Relaxed structures: Ge/In0.4375Al0.5625P on GaAs(110)

Each layer is strained to the substrate's lattice, and an alloy is one quasirandom cell.

A superlattice of the two layers (Al18Ge64In14P32), relaxed in r2SCAN:
128
Lattice="7.9917 0 0 0 11.302 0 0 0 31.9246" pbc="T T T"
Ge 1.996 4.288 0.914
Ge 5.994 4.256 0.914
Ge 5.992 9.931 0.912
Ge 4.021 0.097 0.986
Ge 7.965 0.096 0.979
Ge 4.013 5.698 0.95
Ge 7.973 5.698 0.977
Ge 1.998 10.026 1.024
Ge 4 7.199 2.918
Ge 7.987 7.202 2.93
Ge 4.002 1.563 2.954
Ge 7.985 1.563 2.95
Ge 1.999 2.977 2.972
Ge 5.992 2.978 2.988
Ge 1.998 8.617 3.002
Ge 5.993 8.626 2.972
Ge 0.002 0.132 4.944
Ge 3.994 0.131 4.943
Ge 0.003 5.793 4.938
Ge 3.993 5.793 4.937
Ge 1.998 4.375 4.974
Ge 5.994 4.385 4.981
Ge 1.999 10.015 5
Ge 5.993 10.021 4.977
Ge 0 1.552 6.943
Ge 3.997 1.552 6.938
Ge 0.001 7.201 6.942
Ge 1.999 2.966 6.972
Ge 5.993 2.967 6.977
Ge 3.996 7.197 6.952
Ge 1.999 8.612 6.995
Ge 5.993 8.612 6.975
Ge 0 0.141 8.943
Ge 3.998 0.141 8.934
Ge 0 5.788 8.939
Ge 1.998 4.375 8.975
Ge 5.996 4.371 8.988
Ge 3.998 5.789 8.962
Ge 1.999 10.032 8.983
Ge 5.994 10.029 8.972
Ge 0.002 1.537 10.949
Ge 3.997 1.55 10.927
Ge 0.001 7.206 10.928
Ge 1.996 2.958 10.974
Ge 5.998 2.957 10.997
Ge 3.998 7.211 10.96
Ge 1.997 8.62 10.982
Ge 5.998 8.621 10.977
Ge 3.996 0.141 12.915
Ge 0.002 5.798 12.918
Ge 0.004 0.141 12.958
Ge 2.004 4.399 12.957
Ge 5.991 4.4 12.989
Ge 3.997 5.809 12.963
Ge 2.007 10.022 12.995
Ge 5.988 10.031 12.987
Ge 3.997 1.522 14.909
Ge 0.003 1.556 14.945
Ge 2.018 2.935 14.919
Ge 7.988 7.161 14.926
Ge 2.029 8.515 14.944
Ge 5.968 8.518 14.928
Ge 5.977 2.933 14.964
Ge 4.007 7.059 15.062
P 2.083 4.143 16.936
P 1.998 9.734 16.939
P 5.995 9.702 16.944
Al 4.017 5.512 17.037
In 7.965 5.569 16.972
In 4.013 11.261 16.969
In 7.976 11.261 16.977
P 5.907 4.056 17.057
In 2.016 8.311 19.028
P 4.103 1.28 19.133
P 7.884 1.302 19.13
In 2.009 2.707 19.054
Al 5.98 2.699 19.054
P 3.995 6.735 19.074
In 5.977 8.309 19.068
P 0.002 6.819 19.165
P 5.992 4.098 20.999
P 2.003 9.965 20.966
Al 4.023 11.224 21.047
Al 7.958 11.231 21.05
P 1.996 4.209 21.114
Al 4.025 5.46 21.061
Al 7.959 5.462 21.063
P 5.98 9.85 21.114
P 3.994 1.391 22.897
P 7.99 1.414 22.908
Al 2.01 2.72 22.943
Al 5.978 2.71 22.939
P 7.883 6.929 22.901
In 2.018 8.316 22.905
Al 5.977 8.318 22.938
P 4.108 6.845 22.99
P 2.094 4.085 24.866
Al 4.028 5.452 24.945
P 5.992 9.645 24.873
P 5.895 3.973 24.964
In 7.958 5.466 24.974
P 1.998 9.752 24.964
In 4.029 11.222 24.97
In 7.957 11.221 24.966
In 2.015 2.723 27.007
Al 5.978 2.717 26.993
P 3.996 6.718 26.972
In 2.023 8.309 27.014
In 5.971 8.309 27.012
P 4.109 1.292 27.107
P 7.882 1.323 27.082
P 0.002 6.813 27.12
P 5.993 4.098 28.931
P 2.002 9.973 28.925
Al 4.024 5.461 28.98
Al 7.962 5.459 29.034
P 5.989 9.853 29.042
Al 4.023 11.218 29.021
Al 7.963 11.222 28.992
P 1.998 4.2 29.072
P 3.997 1.381 30.911
P 7.99 1.374 30.897
Al 1.996 2.73 30.919
Al 5.995 2.731 30.878
P 4.088 6.943 30.851
P 7.896 6.942 30.891
In 1.996 8.415 30.932
Al 5.992 8.378 30.902
